Relaxed structures: ZrMn6AlSn5

In ZrMn6AlSn5, one Sn atom in 15 (site 3 of 4) was replaced by In or Pb. All runs used one cell of 39 atoms, in which the atoms and the lattice relaxed.

In substituting for Sn (site 3 of 4) in ZrMn6AlSn5 (P-6m2), 1 in 15, spin-polarized, relaxed in PBEsol:
{"group": "P-62m", "cell": {"a": 9.115, "c": 8.753}, "sites": [["Al", "3f", 0, 0.3345, 0], ["In", "1b", 0, 0, 0.5], ["Mn", "6i", 0, 0.1713, 0.2402], ["Mn", "12l", 0.163, 0.4972, 0.2425], ["Sn", "1a", 0, 0, 0], ["Sn", "2c", "1/3", "2/3", 0], ["Sn", "2d", "1/3", "2/3", 0.5], ["Sn", "3g", 0, 0.3305, 0.5], ["Sn", "6i", 0, 0.6678, 0.328], ["Zr", "3f", 0, 0.6672, 0]]}

Pb substituting for Sn (site 3 of 4) in ZrMn6AlSn5 (P-6m2), 1 in 15, spin-polarized, relaxed in PBEsol:
{"group": "P-62m", "cell": {"a": 9.131, "c": 8.758}, "sites": [["Al", "3f", 0, 0.3348, 0], ["Mn", "6i", 0, 0.1721, 0.2399], ["Mn", "12l", 0.1632, 0.4969, 0.2424], ["Pb", "1b", 0, 0, 0.5], ["Sn", "1a", 0, 0, 0], ["Sn", "2c", "1/3", "2/3", 0], ["Sn", "2d", "1/3", "2/3", 0.5], ["Sn", "3g", 0, 0.336, 0.5], ["Sn", "6i", 0, 0.6665, 0.3275], ["Zr", "3f", 0, 0.6674, 0]]}
